Relaxed surfaces of Al2Cr4O9 (P-3c1)

Miller indices refer to the conventional cell with roughly a = 4.9 Å, c = 13.5 Å. A slab's termination, or an adsorbate's site, needn't be the most stable one. Unless it was free, the lattice is the bulk crystal's, which may come from another functional.

A (0001) slab (4 Al, 8 Cr and 18 O atoms), relaxed in r2SCAN:
30
Lattice="4.8748 0 0 -2.4374 4.2217 0 0 0 27.3075" pbc="T T F"
Al 0 2.814 7.873
O 3.245 0.077 7.975
O 0.882 1.373 7.975
O 3.186 2.771 7.975
Cr 0 0 8.992
Cr 2.437 1.407 9.174
O 1.534 0.003 10.264
O 4.105 1.327 10.264
O 1.673 2.892 10.264
Cr 0 2.814 11.259
Cr 0 0 11.595
O 0.778 1.535 12.586
O -1.497 2.78 12.586
O 0.719 4.128 12.586
Al 2.437 1.407 13.402
Al 0 2.814 13.906
O 1.718 0.094 14.722
O 3.934 1.441 14.722
O 1.659 2.686 14.722
Cr 0 0 15.713
Cr 2.437 1.407 16.049
O 0.764 1.33 17.043
O -1.668 2.895 17.043
O 0.904 4.219 17.043
Cr 0 2.814 18.134
Cr 0 0 18.316
O -0.748 1.45 19.333
O 1.556 2.849 19.333
O -0.807 4.145 19.333
Al 2.437 1.407 19.434

A (01-12) slab (12 Al, 24 Cr and 54 O atoms), relaxed in r2SCAN:
90
Lattice="4.8748 0 0 0 15.9319 0 0 0 23.7272" pbc="T T F"
O 1.668 0.001 7.19
O 0.723 2.728 7.208
O 0.77 7.966 7.19
O 1.715 10.694 7.208
O 1.61 5.28 7.307
O 0.827 13.246 7.307
Cr 2.317 1.768 7.636
Cr 2.332 7.022 7.649
Cr 0.12 9.734 7.636
Cr 0.106 14.988 7.649
Al 0.117 4.421 7.729
Al 2.32 12.387 7.729
O 3.924 0.644 8.191
O 3.399 3.377 8.223
O 3.931 5.867 8.195
O 3.388 8.61 8.191
O 3.914 11.343 8.223
O 3.381 13.833 8.195
Cr 4.86 2.181 8.935
Cr 4.864 7.473 8.931
Cr 2.452 10.147 8.935
Cr 2.448 15.439 8.931
Al 2.457 4.789 8.969
Al 4.855 12.755 8.969
O 1.69 1.315 9.393
O 0.807 3.998 9.412
O 1.74 6.629 9.434
O 0.748 9.281 9.393
O 1.63 11.964 9.412
O 0.698 14.595 9.434
O 3.154 4.885 10.701
O 4.158 12.851 10.701
O 4.108 2.182 10.752
O 4.088 7.462 10.804
O 3.204 10.148 10.752
O 3.224 15.428 10.804
Al 2.447 6.685 11.15
Al 4.865 14.651 11.15
Cr 2.445 1.298 11.196
Cr 4.869 3.997 11.181
Cr 4.867 9.264 11.196
Cr 2.443 11.963 11.181
O 0.949 0.136 11.862
O 1.496 2.864 11.864
O 0.949 5.592 11.865
O 1.488 8.102 11.862
O 0.941 10.83 11.864
O 1.488 13.558 11.865
Cr 4.869 1.731 12.547
Cr 2.445 4.43 12.532
Cr 2.443 9.697 12.547
Cr 4.867 12.396 12.532
Al 4.865 7.009 12.577
Al 2.447 14.975 12.577
O 3.224 6.233 12.923
O 4.088 14.199 12.923
O 3.154 0.844 13.026
O 4.108 3.546 12.975
O 4.158 8.809 13.026
O 3.204 11.512 12.975
O 0.807 1.73 14.316
O 1.69 4.413 14.334
O 0.698 7.065 14.293
O 1.63 9.696 14.316
O 0.748 12.379 14.334
O 1.74 15.031 14.293
Al 2.457 0.94 14.758
Cr 4.86 3.547 14.793
Cr 2.448 6.222 14.796
Al 4.855 8.906 14.758
Cr 2.452 11.513 14.793
Cr 4.864 14.187 14.796
O 3.399 2.351 15.504
O 3.924 5.085 15.536
O 3.381 7.828 15.532
O 3.913 10.317 15.504
O 3.388 13.051 15.536
O 3.931 15.794 15.532
Al 0.117 1.308 15.998
Al 2.32 9.274 15.998
Cr 2.317 3.96 16.091
Cr 0.105 6.673 16.079
Cr 0.12 11.926 16.091
Cr 2.332 14.639 16.079
O 1.61 0.448 16.42
O 0.827 8.414 16.42
O 0.723 3.001 16.52
O 1.668 5.728 16.537
O 1.715 10.967 16.519
O 0.77 13.694 16.537

A (01-13) slab (16 Al, 32 Cr and 72 O atoms), relaxed in r2SCAN:
120
Lattice="4.8748 0 0 -2.4374 18.5186 0 0 0 28.0797" pbc="T T F"
O 3.263 4.063 7.117
O 4.164 1.477 7.698
Cr -0.099 3.31 7.701
O 0.865 5.014 7.973
Cr 2.561 0.761 8.319
O 0.816 17.475 8.345
O 1.551 2.397 8.559
Cr 2.434 4.168 8.755
O 1.725 14.991 8.75
Al 2.322 16.771 8.918
Al -0.001 5.979 9.046
O 3.176 6.042 9.098
O -1.49 18.255 9.121
O 0.76 12.332 9.245
Cr 0.118 14.163 9.338
Cr 0.042 1.482 9.481
O 4.145 3.372 9.552
O -0.96 15.828 9.627
O 1.603 9.711 9.879
Cr 2.319 11.508 9.869
O 0.695 7.172 10.147
O -1.494 13.152 10.109
Al -0.018 17.379 10.056
O 3.153 0.726 10.16
Al 0.095 9.016 10.474
Cr 2.451 14.812 10.542
O -0.955 10.49 10.639
O 1.631 4.543 10.708
O 1.632 16.67 10.662
Cr 2.444 6.348 10.821
Cr -0.015 12.205 11.048
O 3.433 8.062 11.164
O 0.741 14.051 11.154
Cr 0.004 3.661 11.331
O 0.791 1.844 11.354
Al 2.46 9.581 11.605
O 3.935 5.366 11.692
O 1.734 11.454 11.703
Al 2.438 1.155 11.798
O -0.716 17.811 11.752
Cr -0.002 7.005 12.125
O 3.376 2.688 12.235
O 0.827 8.848 12.163
O -1.673 15.17 12.333
Cr 2.444 17.043 12.377
Cr 2.412 4.379 12.609
O 3.933 0.221 12.749
O 1.675 6.242 12.689
O -0.789 12.547 12.886
Cr -0.008 14.394 12.921
Al 0.011 1.758 13.173
O 0.703 3.61 13.232
O 3.159 9.997 13.276
O 0.942 16.056 13.278
Al 2.447 11.852 13.375
Cr 0.008 17.738 13.619
O 1.663 1.056 13.671
O -0.766 7.351 13.844
O 1.489 13.38 13.801
Cr -0.001 9.213 13.92
Cr 2.438 15.08 14.16
O -1.671 16.942 14.236
O 0.949 10.913 14.279
O 3.212 4.718 14.409
Cr 2.429 6.555 14.46
Al -0.01 12.441 14.705
O 4.172 2.164 14.847
O 1.496 8.237 14.802
O -0.722 14.296 14.803
Al -0.011 4.017 14.906
Cr 2.445 9.899 15.159
O 3.226 11.746 15.194
O 0.942 5.554 15.331
O 0.762 18.051 15.391
Cr 2.463 1.395 15.471
Cr -0.006 7.25 15.703
O -0.764 9.123 15.747
O 1.499 3.087 15.844
O 1.61 15.445 15.917
Cr 2.439 17.288 15.955
Al 2.437 4.62 16.281
O 3.153 6.482 16.328
O 0.94 0.409 16.388
O 0.703 12.839 16.377
Al -0.023 14.712 16.475
Cr -0.004 2.114 16.748
O 4.084 3.93 16.726
O 1.696 10.242 16.925
O -0.996 16.231 16.915
Cr 2.453 12.088 17.032
Cr -0.007 17.945 17.259
O 3.244 1.231 17.372
O 0.805 7.623 17.417
O -1.482 13.803 17.441
Cr -0.014 9.481 17.538
Al 2.343 15.277 17.606
O 1.721 5.048 17.919
O 1.743 17.121 17.933
Al 2.456 6.915 18.024
O -0.943 11.141 17.971
Cr 0.118 12.785 18.211
O 0.834 14.582 18.2
O 0.73 2.403 18.528
O 3.397 8.465 18.453
Cr -0.042 4.292 18.599
Cr 2.32 10.13 18.742
O 1.677 11.961 18.835
O 3.927 6.038 18.959
O -0.738 18.251 18.981
Al 2.439 18.314 19.033
Al 0.116 7.522 19.162
Cr 2.441 1.607 19.325
O 0.713 9.302 19.33
O 3.324 3.378 19.521
O 1.622 6.818 19.734
Cr 2.314 5.014 19.761
O 4.01 0.76 20.106
Cr 0.099 2.464 20.379
O 0.711 4.297 20.382
O 1.612 1.712 20.963
